Relaxed surfaces of PbNaHg3Sn2K5 (Amm2)

Miller indices refer to the conventional cell with roughly a = 19.3 Å, b = 10.6 Å, c = 8.3 Å. A slab's termination, or an adsorbate's site, needn't be the most stable one. Unless it was free, the lattice is the bulk crystal's, which may come from another functional.

A (010) slab (12 Hg, 20 K, 4 Na, 4 Pb and 8 Sn atoms), relaxed in r2SCAN+rVV10 with the first 12 atoms held:
48
Lattice="8.2504 0 0 0 19.3865 0 0 0 24.6032" pbc="T T F"
Na 2.696 0 11.461
K 5.336 3.132 11.514
K 2.913 6.368 11.464
K 5.504 9.693 11.477
K 2.913 13.019 11.464
K 5.336 16.255 11.514
Na 6.822 0 13.142
K 1.21 3.132 13.09
K 7.038 6.368 13.139
K 1.379 9.693 13.126
K 7.038 13.019 13.139
K 1.21 16.255 13.09
K 5.653 3.087 7.803
K 2.625 6.361 7.803
K 5.831 9.693 7.778
K 2.625 13.025 7.803
K 5.653 16.3 7.803
Na 2.604 0 8.253
Sn 2.296 3.042 9.535
Pb 2.39 9.693 9.53
Sn 2.296 16.344 9.535
Hg 0.035 4.707 9.597
Sn 6.069 6.389 9.556
Sn 6.069 12.998 9.556
Hg 0.035 14.68 9.597
Hg 0.072 8.024 9.688
Hg 0.072 11.363 9.688
Hg 8.2 1.551 9.802
Hg 8.2 17.835 9.802
Pb 5.776 0 9.871
Pb 1.651 0 14.732
Hg 4.074 1.551 14.802
Hg 4.074 17.835 14.802
Hg 4.197 8.024 14.915
Hg 4.197 11.363 14.915
Hg 4.16 4.707 15.006
Sn 1.944 6.389 15.048
Sn 1.944 12.998 15.048
Hg 4.16 14.68 15.006
Sn 6.422 3.042 15.068
Pb 6.515 9.693 15.073
Sn 6.422 16.344 15.068
Na 6.729 0 16.35
K 1.527 3.087 16.8
K 6.75 6.361 16.8
K 1.705 9.693 16.825
K 6.75 13.025 16.8
K 1.527 16.3 16.8

A (010) slab (12 Hg, 20 K, 4 Na, 4 Pb and 8 Sn atoms), relaxed in r2SCAN+rVV10 with the first 36 atoms held:
48
Lattice="8.2504 0 0 0 19.3865 0 0 0 27.8602" pbc="T T F"
Pb 1.612 0 11.275
Hg 4.019 1.549 11.275
Sn 6.391 3.001 11.275
Hg 4.174 4.706 11.275
Sn 1.968 6.385 11.275
Hg 4.195 8.032 11.275
Pb 6.504 9.693 11.275
Hg 4.195 11.354 11.275
Sn 1.968 13.001 11.275
Hg 4.174 14.681 11.275
Sn 6.391 16.386 11.275
Hg 4.019 17.838 11.275
Na 6.822 0 13.09
K 1.21 3.132 13.142
K 7.038 6.368 13.092
K 1.379 9.693 13.106
K 7.038 13.019 13.092
K 1.21 16.255 13.142
K 5.336 3.132 14.718
K 5.336 16.255 14.718
Na 2.696 0 14.771
K 2.913 6.368 14.768
K 5.504 9.693 14.755
K 2.913 13.019 14.768
Pb 5.737 0 16.585
Hg 8.145 1.549 16.585
Sn 2.266 3.001 16.585
Hg 0.049 4.706 16.585
Sn 6.093 6.385 16.585
Hg 0.07 8.032 16.585
Pb 2.378 9.693 16.585
Hg 0.07 11.354 16.585
Sn 6.093 13.001 16.585
Hg 0.049 14.681 16.585
Sn 2.266 16.386 16.585
Hg 8.145 17.838 16.585
K 1.463 3.163 9.413
K 1.643 9.693 9.441
K 1.463 16.223 9.413
K 6.751 6.358 9.47
K 6.751 13.029 9.47
Na 6.729 0 9.87
Na 2.604 0 17.99
K 5.588 3.163 18.447
K 2.626 6.358 18.39
K 5.768 9.693 18.42
K 2.626 13.029 18.39
K 5.588 16.223 18.447

A (011) slab (12 Hg, 20 K, 4 Na, 4 Pb and 8 Sn atoms), relaxed in r2SCAN+rVV10 with the first 18 atoms held:
48
Lattice="6.7238 0 0 0 19.3865 0 0 0 28.4178" pbc="T T F"
Na 1.425 0 11.896
K 1.56 6.368 12.066
K 1.56 13.019 12.066
Sn 6.452 3.001 12.669
Sn 6.452 16.386 12.669
Pb 6.521 9.693 12.758
K 3.086 3.132 13.948
K 3.086 16.255 13.948
Na 5.284 0 14.123
K 3.161 9.693 14.104
K 5.414 6.368 14.295
K 5.414 13.019 14.295
Pb 1.858 0 15.41
Sn 2.076 6.385 15.691
Sn 2.076 13.001 15.691
K 0.137 3.132 16.239
K 0.137 16.255 16.239
K 0.27 9.693 16.35
K 0.142 6.48 7.97
K 0.142 12.906 7.97
Pb 3.392 0 9.1
Sn 3.627 6.364 9.221
Sn 3.627 13.023 9.221
K 1.781 3.056 9.59
K 1.781 16.33 9.59
K 2.24 9.693 9.81
Hg 4.844 1.54 10.941
Hg 5.016 4.681 10.944
Hg 5.016 14.706 10.944
Hg 4.844 17.847 10.941
Hg 5.045 8.005 10.976
Hg 5.045 11.381 10.976
Hg 3.383 1.555 17.269
Hg 3.383 17.831 17.269
Hg 3.364 4.648 17.445
Hg 3.364 14.738 17.445
Hg 3.415 8.053 17.482
Hg 3.415 11.334 17.482
Na 6.42 0 17.886
K 6.232 6.352 18.596
K 6.232 13.035 18.596
Sn 4.874 2.947 19.214
Sn 4.874 16.439 19.214
Pb 4.919 9.693 19.296
Na 4.056 0 20.092
K 1.526 3.146 20.304
K 1.526 16.241 20.304
K 1.643 9.693 20.434

A (031) slab (24 Hg, 40 K, 8 Na, 8 Pb and 16 Sn atoms), relaxed in r2SCAN+rVV10 with the first 48 atoms held:
96
Lattice="13.4666 0 0 0 19.3865 0 0 0 27.2478" pbc="T T F"
Pb 12.854 0 11.033
Sn 13.181 6.385 11.173
Sn 13.181 13.001 11.173
Na 4.891 0 11.42
Na 9.345 0 11.502
K 5.091 6.368 11.503
K 5.091 13.019 11.503
K 9.542 6.368 11.589
K 9.542 13.019 11.589
Hg 1.6 1.549 11.982
Hg 1.743 4.706 12.043
Hg 1.743 14.681 12.043
Hg 1.6 17.838 11.982
Hg 1.762 8.032 12.052
Hg 1.762 11.354 12.052
K 7.337 3.132 12.412
K 7.337 16.255 12.412
K 7.478 9.693 12.512
K 11.749 3.132 12.59
K 11.919 9.693 12.623
K 11.749 16.255 12.59
Sn 3.78 3.001 12.917
Sn 3.78 16.386 12.917
Pb 3.883 9.693 12.962
Pb 6.97 0 14.286
Sn 7.297 6.385 14.426
Sn 7.297 13.001 14.426
Na 12.473 0 14.673
Na 3.46 0 14.755
K 3.658 6.368 14.842
K 12.673 6.368 14.756
K 3.658 13.019 14.842
K 12.673 13.019 14.756
Hg 9.182 1.549 15.235
Hg 9.182 17.838 15.235
Hg 9.325 4.706 15.296
Hg 9.344 8.032 15.305
Hg 9.344 11.354 15.305
Hg 9.325 14.681 15.296
K 1.452 3.132 15.665
K 1.452 16.255 15.665
K 5.865 3.132 15.843
K 1.593 9.693 15.765
K 5.865 16.255 15.843
K 6.034 9.693 15.876
Sn 11.362 3.001 16.17
Pb 11.465 9.693 16.215
Sn 11.362 16.386 16.17
K 9.808 6.357 7.403
K 9.808 13.029 7.403
Sn 5.669 6.397 7.929
Sn 5.669 12.99 7.929
Pb 5.144 0 7.985
Na 10.159 0 8.318
K 2.169 6.491 8.556
K 2.169 12.896 8.556
Hg 7.292 1.523 9.066
Hg 7.442 4.634 9.053
Hg 7.497 8.055 9.137
Hg 7.497 11.332 9.137
Hg 7.442 14.753 9.053
Hg 7.292 17.864 9.066
K 4.299 3.206 9.212
K 12.995 3.2 9.222
K 4.559 9.693 9.164
K 4.299 16.181 9.212
K 12.995 16.186 9.222
Na 2.145 0 9.256
K 13.099 9.693 9.362
Sn 9.605 2.97 9.666
Pb 9.749 9.693 9.697
Sn 9.605 16.416 9.666
Pb 1.173 0 17.272
Na 11.541 0 17.581
Sn 1.363 6.393 17.654
Sn 1.363 12.994 17.654
Na 6.051 0 17.804
K 11.367 6.303 17.957
K 11.367 13.084 17.957
Hg 3.387 1.557 18.189
Hg 3.387 17.83 18.189
Hg 3.494 4.728 18.298
K 6.529 6.309 18.251
Hg 3.544 8.003 18.271
Hg 3.544 11.384 18.271
K 6.529 13.077 18.251
Hg 3.494 14.659 18.298
K 8.803 2.673 18.721
K 8.803 16.714 18.721
K 8.919 9.693 18.761
Sn 5.362 3.008 19.415
K 0.596 3.119 19.428
K 0.596 16.267 19.428
Sn 5.362 16.379 19.415
Pb 5.412 9.693 19.547
K 0.859 9.693 19.606

A (120) slab (18 Hg, 30 K, 6 Na, 6 Pb and 12 Sn atoms), relaxed in r2SCAN+rVV10 with the first 38 atoms held:
72
Lattice="8.2504 0 0 -4.1252 20.1004 0 0 0 31.9666" pbc="T T F"
Na 2.696 16.372 12.124
K 2.913 2.856 12.188
Sn 6.093 9.734 12.187
Hg 0.049 11.354 12.631
K -2.915 19.407 12.901
K 5.504 6.06 13.079
Sn 2.266 12.999 13.082
Hg -0.106 14.399 13.465
K 7.038 2.414 13.804
K 2.913 9.271 13.945
Pb -2.514 15.893 13.874
Hg -0.106 17.386 14.283
K 1.379 5.625 14.669
Sn 2.266 18.787 14.667
K 5.336 12.379 14.847
Hg 4.174 0.331 15.117
Sn 1.968 1.951 15.561
K -1.212 8.829 15.561
Na 2.696 15.414 15.624
Hg 4.195 3.539 15.996
Pb 6.504 5.141 16.435
K 1.21 11.963 16.367
K -2.915 18.42 16.502
Hg 4.195 6.743 16.873
Na -1.429 14.97 17.245
K 7.038 1.454 17.309
Sn 1.968 8.332 17.308
Hg 4.174 9.952 17.752
K 1.21 18.004 18.022
K 1.379 4.658 18.2
Sn -1.86 11.596 18.203
Hg 4.019 12.997 18.586
K 2.913 1.011 18.925
Pb 1.612 14.49 18.995
K -1.212 7.869 19.066
Hg 4.019 15.984 19.404
K 5.504 4.222 19.79
Sn -1.86 17.384 19.788
K 5.587 0.576 7.802
K 2.549 3.82 8.644
Pb 1.723 17.233 9.03
Hg 4.297 15.623 9.282
Sn 2.231 0.24 9.496
K 5.859 7.05 9.497
Hg 4.062 18.777 9.459
K 0.889 13.953 9.8
Hg 0.003 1.769 10.2
Sn 6.021 3.434 10.338
K 2.742 10.053 10.462
Na -1.344 17.13 10.515
Hg 0.032 4.944 10.911
Pb 2.39 6.536 11.209
K 5.393 13.203 11.32
K 1.191 19.906 11.456
Hg 0.088 8.112 11.844
K 1.177 10.795 19.762
Hg 4.136 19.037 20.188
Na -1.412 14.176 20.348
K 3.053 7.382 20.622
Sn 6.092 0.567 20.75
Hg 0.146 2.138 21.074
K 1.412 17.183 21.625
Pb 2.499 3.65 21.677
Na 2.454 13.103 21.847
Hg 0.181 5.282 21.952
K 5.617 10.426 22.164
Sn 6.186 6.788 22.427
K 2.565 0.021 22.463
Hg 0.109 8.528 22.546
Sn 2.177 10.176 23.052
K 5.888 3.209 23.373
K 2.851 6.743 24.217
